Relaxed structures: amorphous Zr65B35

A learned potential made each cell by melting and quenching, and DFT then relaxed it at 0 K.

A cell of the glass, with its volume free (B34Zr63), relaxed in r2SCAN:
97
Lattice="11.8339 0 0 0 11.8339 0 0 0 11.8339" pbc="T T T"
Zr 4.504 10.061 0.126
B 11.039 1.208 0.194
B 5.41 4.601 0.323
Zr 9.249 7.63 0.315
Zr 2.843 7.694 0.266
Zr 3.985 1.39 0.626
B 6.207 11.828 0.56
B 11.164 6.106 0.672
B 4.48 5.957 0.98
Zr 1.145 2.427 1.091
B 11.282 4.371 1.14
B 5.092 7.726 1.193
B 9.361 9.864 1.235
Zr 6.581 2.491 1.278
Zr 1.593 5.52 1.555
Zr 6.992 5.798 1.595
Zr 11.821 8.429 1.638
B 2.378 0.064 1.772
Zr 9.778 2.77 2.122
Zr 11.411 11.593 2.092
Zr 8.153 11.775 2.104
Zr 6.951 8.966 2.227
B 4.514 8.974 2.288
Zr 4.056 3.98 2.444
Zr 10.094 5.939 2.785
Zr 5.018 11.535 2.874
Zr 2.359 9.853 3.034
Zr 4.577 6.815 3.294
B 5.233 2.115 3.379
B 0.011 1.617 3.5
Zr 9.572 9.325 3.578
Zr 2.419 1.392 3.756
Zr 0.377 3.961 3.831
B 6.69 1.258 3.866
B 0.253 9.003 4.013
Zr 7.031 3.69 4.08
Zr 1.616 6.847 4.326
Zr 9.555 1.502 4.43
Zr 7.56 6.669 4.387
Zr 4.887 9.377 5.018
Zr 11.731 11.265 5.021
B 3.065 11.158 5.063
Zr 7.572 11.163 5.149
B 0.421 1.897 5.158
Zr 4.2 4.813 5.381
Zr 9.638 4.637 5.596
B 5.519 7.007 5.637
B 3.802 7.25 5.616
Zr 4.793 1.218 5.656
B 11.8 5.705 5.7
Zr 10.752 7.936 5.862
Zr 2.059 9.038 6.324
B 9.674 11.757 6.356
B 9.495 10.087 6.49
B 2.691 6.451 6.623
Zr 7.505 8.362 6.557
Zr 1.393 4.095 6.749
B 3.739 10.991 6.672
B 0.952 6.722 6.771
Zr 1.843 0.676 6.922
Zr 7.305 1.976 6.992
Zr 10.69 1.963 6.986
Zr 6.895 5.18 6.986
B 8.928 6.55 7.018
Zr 5.984 10.656 7.713
B 4.095 0.31 7.909
Zr 4.771 7.535 7.864
B 0.273 7.968 7.907
B 5.088 1.682 8.035
Zr 11.578 10.491 8.006
Zr 4.215 4.038 8.071
Zr 10.998 5.77 8.15
Zr 8.743 11.626 8.587
Zr 9.476 8.692 8.715
Zr 9.099 3.448 8.893
Zr 2.197 6.671 8.989
B 6.806 8.596 9.01
Zr 3.035 10.295 9.019
B 1.971 4.121 9.073
B 1.185 0.038 9.251
Zr 8.145 6.499 9.336
Zr 2.903 1.746 9.56
B 5.368 9.277 9.728
Zr 11.655 1.88 9.761
Zr 5.746 0.506 10.033
Zr 6.347 3.652 10.079
B 3.921 8.382 10.083
Zr 0.054 7.853 10.496
Zr 0.29 4.766 10.693
Zr 5.684 6.971 10.864
Zr 7.488 9.969 11.043
Zr 10.466 10.742 10.981
Zr 3.327 4.364 11.118
Zr 8.661 1.425 11.282
Zr 1.375 11.279 11.544
Zr 9.132 4.604 11.642
B 10.842 2.924 11.826

A cell of the glass, with its volume free (B34Zr64), relaxed in r2SCAN:
98
Lattice="11.8816 0 0 0 11.8816 0 0 0 11.8816" pbc="T T T"
B 11.623 2.752 0.078
Zr 6.247 9.359 0.245
B 3.678 8.531 0.308
Zr 9.641 9.777 0.313
Zr 3.589 11.089 0.308
B 4.027 4.976 0.397
Zr 5.641 3.186 0.574
Zr 11.079 7.07 0.64
Zr 2.486 3.132 0.759
Zr 0.742 0.677 1.012
B 8.931 6.018 1.007
Zr 6.458 6.328 1.359
B 8.802 7.677 1.392
Zr 2.44 6.492 1.453
Zr 1.353 9.437 1.531
Zr 7.34 0.269 1.586
Zr 7.975 3.59 2.111
Zr 11.782 4.683 2.149
B 5.318 10.782 2.113
Zr 10.506 2.028 2.419
B 9.966 8.457 2.528
Zr 4.246 1.345 2.605
Zr 4.439 8.494 2.655
Zr 10.338 10.891 2.839
B 3.738 10.802 2.878
Zr 7.585 9.054 3.001
Zr 4.128 4.505 3.056
Zr 9.344 6.232 3.327
B 8.371 1.513 3.376
Zr 0.401 7.503 3.543
Zr 1.516 11.757 3.522
Zr 1.52 2.792 3.825
B 1.675 5.289 3.886
B 11.206 0.861 4.391
Zr 6.553 5.863 4.353
Zr 5.758 11.05 4.431
Zr 6.443 2.222 4.574
B 4.144 2.884 4.817
Zr 9.376 3.36 4.853
Zr 2.701 9.506 4.938
Zr 9.98 8.64 5.14
Zr 8.887 0.068 5.199
Zr 3.211 6.651 5.232
B 7.813 7.853 5.178
B 5.106 4.204 5.477
B 7.667 9.598 5.453
Zr 3.437 0.786 5.595
Zr 11.733 5.386 5.689
Zr 5.59 8.488 5.781
Zr 11.662 10.848 5.833
Zr 2.656 4.119 6.187
B 6.752 4.116 6.155
Zr 11.742 2.032 6.316
Zr 8.628 5.784 6.542
B 4.325 10.484 6.606
Zr 0.769 8.065 7.099
B 10.409 3.911 7.163
Zr 6.479 11.545 7.163
Zr 5.05 2.602 7.32
B 10.334 7.607 7.4
B 10.511 9.353 7.443
Zr 5.455 5.787 7.534
Zr 2.038 11.06 7.481
Zr 8.242 2.538 7.562
Zr 8.135 8.535 7.738
B 0.211 4.064 7.885
B 11.781 0.279 8.089
Zr 3.637 8.529 8.136
B 11.731 10.339 8.256
Zr 1.83 2.129 8.558
Zr 2.357 5.704 8.577
Zr 9.411 11.339 8.814
Zr 10.407 5.653 8.862
B 1.235 9.456 9.014
Zr 3.951 0.131 9.267
Zr 10.889 2.384 9.334
Zr 6.163 9.817 9.403
Zr 10.77 8.593 9.681
Zr 7.166 4.321 9.81
B 2.644 10.048 9.785
Zr 4.076 3.563 10.005
B 8.543 2.367 10.058
B 8.387 9.45 10.178
Zr 6.49 1.025 10.297
Zr 0.674 11.44 10.298
B 3.967 9.187 10.576
Zr 0.626 4.647 10.723
Zr 4.807 6.786 10.684
Zr 1.812 7.905 10.694
Zr 8.213 7.106 10.803
B 2.508 1.337 10.903
B 0.948 2.092 10.888
B 7.926 10.983 10.904
B 2.867 5.38 11.096
B 4.12 1.565 11.503
Zr 9.637 0.855 11.606
B 7.817 2.479 11.621
Zr 9.625 4.158 11.643

A cell of the glass, with its volume free (B36Zr66), relaxed in r2SCAN:
102
Lattice="12.0162 0 0 0 12.0162 0 0 0 12.0162" pbc="T T T"
Zr 10.162 1.605 0.005
Zr 1.937 5.734 0.011
B 5.472 1.906 0.304
Zr 4.107 9.377 0.343
B 2.001 8.25 0.558
Zr 8.72 9.652 0.676
Zr 3.359 3.158 0.968
Zr 0.708 0.914 1.213
Zr 6.39 7.402 1.205
Zr 3.858 0.308 1.348
B 7.622 5.355 1.324
B 4.176 5.615 1.329
Zr 9.662 6.709 1.278
Zr 7.503 1.188 1.601
Zr 11.87 4.009 1.571
B 10.89 9.066 1.93
Zr 1.253 10.033 1.999
B 5.331 2.167 2.084
Zr 6.088 10.169 2.333
B 10.599 1.911 2.389
B 2.059 2.181 2.647
Zr 3.494 7.549 2.613
Zr 0.406 6.981 2.682
Zr 10.4 11.455 2.678
Zr 9.021 3.806 2.763
B 7.85 6.121 2.923
B 5.585 0.684 3.012
Zr 5.66 4.825 3.005
B 2.009 0.564 3.336
Zr 2.476 4.718 3.257
Zr 8.87 8.797 3.477
B 0.595 11.713 3.748
Zr 3.573 10.643 3.892
Zr 3.824 1.948 4.17
Zr 0.266 2.21 4.229
B 0.36 4.893 4.321
B 7.698 5.119 4.332
B 2.057 8.64 4.294
Zr 6.115 7.705 4.47
Zr 7.044 11.492 4.471
Zr 9.35 1.268 4.643
Zr 6.676 2.557 4.557
Zr 9.911 6.219 4.551
Zr 11.905 9.412 4.61
B 3.989 6.542 4.891
B 3.593 8.248 5.075
B 11.568 11.805 5.159
B 1.525 4.117 5.42
B 7.448 9.386 5.518
Zr 1.575 6.629 5.674
B 8.322 8.011 5.836
Zr 1.947 0.041 5.91
Zr 4.196 4.42 5.937
Zr 8.732 3.819 6.302
Zr 5.106 10.34 6.272
Zr 9.628 10.307 6.297
Zr 6.891 5.996 6.516
Zr 11.525 4.383 6.676
B 0.018 10.855 6.653
Zr 2.259 9.532 6.865
Zr 11.029 1.164 7.043
B 6.434 3.508 6.951
Zr 7.82 0.732 7.213
Zr 2.104 2.504 7.241
Zr 5.112 1.39 7.438
Zr 4.188 7.259 7.367
Zr 9.772 6.937 7.485
B 0.201 6.472 7.897
Zr 7.201 9.032 7.916
B 1.693 7.387 8.03
B 3.02 0.315 8.193
B 7.215 2.864 8.293
B 9.504 9.087 8.414
Zr 11.837 9.069 8.502
B 0.142 3.029 8.586
Zr 2.061 5.051 8.717
Zr 5.048 4.156 8.839
B 6.531 11.499 8.828
Zr 0.707 0.193 8.979
Zr 4.346 10.464 9.048
Zr 9.772 2.532 9.1
Zr 7.9 5.031 9.271
B 0.724 6.987 9.49
Zr 9.044 11.194 9.453
Zr 11.157 5.234 9.847
Zr 2.824 7.925 10.12
Zr 5.883 7.187 10.191
Zr 3.845 1.596 10.296
Zr 7.102 1.665 10.38
Zr 9.007 7.777 10.369
B 3.92 5.683 10.483
B 3.275 4.044 10.615
Zr 0.98 2.855 10.807
Zr 2.025 10.802 11.079
Zr 6.369 10.815 11.217
Zr 11.157 10.926 11.577
B 7.646 6.011 11.692
Zr 11.894 8.062 11.656
B 8.483 11.893 11.749
Zr 9.068 4.087 11.77
Zr 5.782 4.408 11.866
B 4.298 6.663 11.974

A cell of the glass, with its volume free (B34Zr64), relaxed in r2SCAN:
98
Lattice="11.8867 0 0 0 11.8867 0 0 0 11.8867" pbc="T T T"
Zr 0.623 8.634 0.182
Zr 0.97 0.122 0.622
B 5.717 7.65 0.662
Zr 6.75 10.216 0.733
Zr 9.107 0.699 0.847
Zr 3.485 2.933 0.839
B 7.221 4.717 0.859
Zr 9.936 9.574 1.338
Zr 3.103 7.76 1.412
Zr 0.403 3.182 1.516
Zr 11.171 6.286 1.464
Zr 4.257 11.857 1.576
Zr 7.98 6.995 1.652
Zr 9.351 3.786 1.841
Zr 6.416 2.599 1.929
Zr 5.114 5.537 1.902
B 0.249 10.231 2.245
B 10.926 11.551 2.308
B 7.233 4.719 2.683
Zr 2.081 5.112 2.869
Zr 5.339 8.873 3.015
B 8.626 1.456 3.112
Zr 6.739 11.707 3.134
B 9.368 11.716 3.089
B 0.593 11.773 3.097
B 4.384 3.512 3.152
B 9.927 7.763 3.227
Zr 2.397 10.257 3.509
Zr 2.522 1.61 3.708
Zr 0.613 7.899 3.718
Zr 11.006 1.606 3.929
B 5.931 4.177 3.92
Zr 8.088 9.325 3.918
B 0.921 3.462 4.138
B 4.345 11.546 4.098
Zr 10.943 5.119 4.244
Zr 10.873 10.213 4.34
Zr 7.92 6.362 4.407
Zr 8.211 3.277 4.631
B 10.098 7.636 4.912
B 0.92 11.834 4.863
Zr 5.506 1.737 5.009
Zr 4.768 6.773 4.993
Zr 3.595 4.111 5.328
Zr 8.534 0.273 5.423
B 6.618 8.251 5.539
B 1.054 10.194 5.585
Zr 5.73 10.493 5.834
Zr 1.035 5.671 6.3
Zr 1.025 2.509 6.357
B 3.384 2.08 6.478
Zr 6.388 4.53 6.617
B 6.958 6.931 6.555
Zr 2.617 8.475 6.634
Zr 2.872 11.595 6.628
B 7.402 2.102 6.771
Zr 11.427 8.353 6.831
B 6.679 0.558 6.943
Zr 10.017 2.624 7.038
Zr 9.349 5.954 6.979
Zr 11.259 11.695 6.956
Zr 8.392 9.098 7.176
B 1.075 10.126 7.234
Zr 3.788 5.899 7.813
Zr 5.375 8.325 7.91
B 2.703 1.612 7.981
Zr 5.236 1.987 8.129
Zr 8.446 0.556 8.636
B 3.746 10.024 8.749
Zr 8.047 3.513 8.947
Zr 11.298 4.649 9.019
Zr 7.12 6.28 8.999
Zr 6.102 10.895 9.022
Zr 1.2 6.983 9.075
Zr 0.544 1.373 9.202
Zr 2.576 3.607 9.184
B 3.243 8.364 9.187
B 8.535 10.124 9.396
Zr 1.433 10 9.451
Zr 10.208 7.944 9.745
Zr 3.364 0.608 10.159
Zr 10.557 10.878 10.388
B 0.507 3.416 10.747
Zr 4.444 6.647 10.665
Zr 10.09 2.506 10.803
Zr 5.705 4.035 10.806
B 2.501 8.006 10.774
Zr 7.437 8.46 10.75
B 8.099 11.059 10.767
B 11.455 6.221 10.909
Zr 6.459 1.161 11.052
Zr 8.998 5.441 11.149
B 1.679 2.331 11.214
Zr 4.187 9.622 11.189
B 11.339 4.573 11.531
Zr 1.8 5.337 11.567
B 7.869 3.253 11.772
B 6.577 6.193 11.785

A cell of the glass, with its volume free (B36Zr66), relaxed in r2SCAN:
102
Lattice="12.0263 0 0 0 12.0263 0 0 0 12.0263" pbc="T T T"
Zr 11.559 7.544 0.006
Zr 6.563 7.151 0.503
Zr 10.986 11.248 0.63
B 3.973 10.444 0.77
B 2.88 11.808 0.79
Zr 2.789 2.199 1.095
Zr 11.877 2.335 1.261
Zr 9.117 9.105 1.3
B 1.22 11.896 1.31
Zr 4.822 5.047 1.417
B 9.905 3.849 1.456
Zr 2.901 7.742 1.673
Zr 5.314 0.415 1.784
Zr 6.161 9.558 1.951
Zr 9.037 6.032 2.058
B 10.742 7.64 2.26
Zr 7.372 3.33 2.385
B 4.82 2.796 2.545
Zr 8.728 0.491 2.583
Zr 0.021 5.781 2.638
Zr 0.347 9.324 2.699
Zr 3.247 10.629 3.006
B 10.217 10.513 3.213
B 8.48 10.183 3.32
Zr 2.717 4.655 3.365
B 0.893 2.903 3.491
Zr 11.952 0.428 3.681
Zr 10.323 3.475 3.833
Zr 4.541 7.291 3.898
Zr 3.187 1.616 4.139
B 8.097 4.829 4.053
B 2.061 7.025 4.138
B 2.335 8.682 4.095
Zr 9.764 8.272 4.312
B 9.988 1.308 4.455
Zr 6.19 1.437 4.467
B 0.62 4.271 4.523
Zr 5.535 4.364 4.516
Zr 6.389 10.357 4.559
B 9.359 5.7 4.736
B 11.308 10.207 4.689
B 1.023 5.885 4.77
Zr 7.285 6.997 4.833
B 8.532 1.853 4.963
Zr 9.127 11.332 5.304
Zr 1.821 10.9 5.425
Zr 0.382 8.06 5.774
Zr 1.142 2.51 6.041
B 9.221 6.599 6.243
Zr 11.299 5.224 6.304
Zr 3.562 8.489 6.295
Zr 8.21 4.235 6.362
Zr 2.46 5.643 6.635
Zr 10.455 1.944 6.709
Zr 4.818 11.682 6.75
Zr 4.233 2.79 6.827
B 7.295 10.979 6.883
Zr 11.471 11.078 7.149
Zr 5.573 5.858 7.232
Zr 7.441 1.311 7.271
Zr 6.231 8.857 7.265
B 1.389 9.553 7.298
B 7.899 6.572 7.401
Zr 9.178 8.878 7.429
B 1.704 7.899 7.725
B 8.815 11.339 7.658
Zr 2.15 0.576 8.124
B 0.657 6.563 8.263
B 4.692 1.218 8.59
B 7.643 5.238 8.678
B 4.731 7.623 8.701
B 11.787 1.657 8.821
Zr 3.282 9.877 8.784
Zr 0.704 4.062 8.916
Zr 10.015 6.337 8.989
Zr 9.6 3.308 9.107
Zr 6.417 3.032 9.204
Zr 0.1 8.88 9.188
Zr 6.894 11.047 9.252
Zr 9.965 0.207 9.551
Zr 7.227 7.486 9.623
Zr 2.61 7.058 9.765
Zr 3.329 2.922 9.887
B 7.894 1.316 9.955
B 0.276 6.334 9.978
Zr 5.072 5.444 10.214
Zr 9.462 9.347 10.422
B 11.502 2.416 10.474
Zr 4.265 0.099 10.833
Zr 1.114 0.646 10.871
Zr 4.878 8.975 11.046
B 1.006 3.048 11.239
Zr 7.937 4.871 11.297
Zr 11.006 4.681 11.444
B 9.143 6.983 11.507
B 7.222 9.277 11.52
Zr 1.833 9.865 11.819
Zr 7.722 11.601 11.83
Zr 9.128 2.18 11.91
B 3.982 6.684 11.856
Zr 5.731 2.528 12.012
Zr 1.966 5.133 11.959

A cell of the glass, with its volume free (B34Zr64), relaxed in r2SCAN:
98
Lattice="11.909 0 0 0 11.909 0 0 0 11.909" pbc="T T T"
B 6.768 4.804 0.017
B 5.952 3.258 0.146
B 8.644 8.326 0.113
Zr 6.31 0.646 0.206
B 9.641 9.749 0.35
Zr 9.546 0.451 0.489
Zr 3.709 2.309 0.705
Zr 4.167 7.04 0.898
Zr 0.824 1.017 0.992
Zr 1.7 5.055 1.123
Zr 4.394 9.811 1.152
B 1.686 10.375 1.215
Zr 8.267 3.323 1.521
Zr 10.518 7.855 1.541
Zr 7.512 9.89 1.557
B 10.752 2.343 1.922
Zr 5.341 4.708 2.115
B 0.309 3.194 2.185
Zr 7.652 6.715 2.166
B 5.396 11.685 2.303
Zr 10.652 5.05 2.355
Zr 11.472 10.446 2.418
B 1.967 2.859 2.468
B 10.429 0.806 2.708
B 3.176 4 2.772
Zr 2.054 7.942 2.927
Zr 7.652 0.65 2.987
B 3.242 5.743 3.006
Zr 4.36 1.882 3.365
Zr 2.798 11.009 3.387
B 8.667 4.915 3.718
Zr 0.678 1.201 3.887
Zr 4.98 7.695 3.982
B 9.308 6.535 4.054
Zr 1.192 4.418 4.223
Zr 9.857 2.532 4.346
Zr 6.9 3.364 4.366
Zr 11.601 7.366 4.494
Zr 8.209 8.807 4.496
Zr 5.775 11.06 4.574
B 3.104 9.065 4.806
Zr 9.734 11.388 4.936
Zr 4.131 4.57 5.033
B 3.662 0.52 5.184
B 7.917 1.275 5.443
Zr 7.322 6.133 5.543
B 2.061 0.035 5.668
B 9.615 7.262 5.684
Zr 0.754 9.92 5.659
Zr 10.22 4.983 5.809
B 10.204 8.864 6.088
B 0.646 5.631 6.165
Zr 2.613 7.115 6.228
Zr 5.338 1.788 6.413
B 2.07 4.646 6.415
B 9.302 1.388 6.504
Zr 11.72 1.1 6.597
B 5.856 4.618 6.612
B 8.835 9.804 6.561
Zr 3.776 10.527 6.642
B 5.068 6.204 6.698
Zr 2.598 2.029 6.87
Zr 6.061 8.537 6.999
B 10.071 2.833 7.119
Zr 7.714 3.155 7.173
B 1.744 11.555 7.39
Zr 7.577 11.559 7.356
Zr 11.655 7.39 7.578
Zr 0.337 3.907 7.921
Zr 8.655 7.852 7.919
Zr 10.66 10.505 8.028
Zr 3.825 4.396 8.067
B 6.935 1.553 8.629
B 2.961 11.82 8.647
Zr 9.568 4.778 8.763
Zr 6.565 5.593 8.77
Zr 1.855 9.521 8.933
Zr 9.611 1.372 9.088
Zr 4.086 7.348 9.118
Zr 0.778 0.792 9.432
Zr 4.679 1.728 9.544
Zr 5.213 10.521 9.555
B 7.066 0.427 9.804
Zr 1.462 5.953 9.947
B 11.085 5.606 10.273
Zr 10.566 8.005 10.332
Zr 8.336 10.309 10.276
Zr 7.647 3.044 10.432
Zr 2.04 3.137 10.402
Zr 6.471 7.914 10.929
B 3.813 8.999 10.854
Zr 4.407 4.808 10.95
Zr 11.718 10.542 11.195
Zr 2.853 11.401 11.169
Zr 11.066 3.473 11.553
Zr 9.002 5.804 11.574
B 11.564 6.133 11.843
Zr 1.608 8.241 11.836
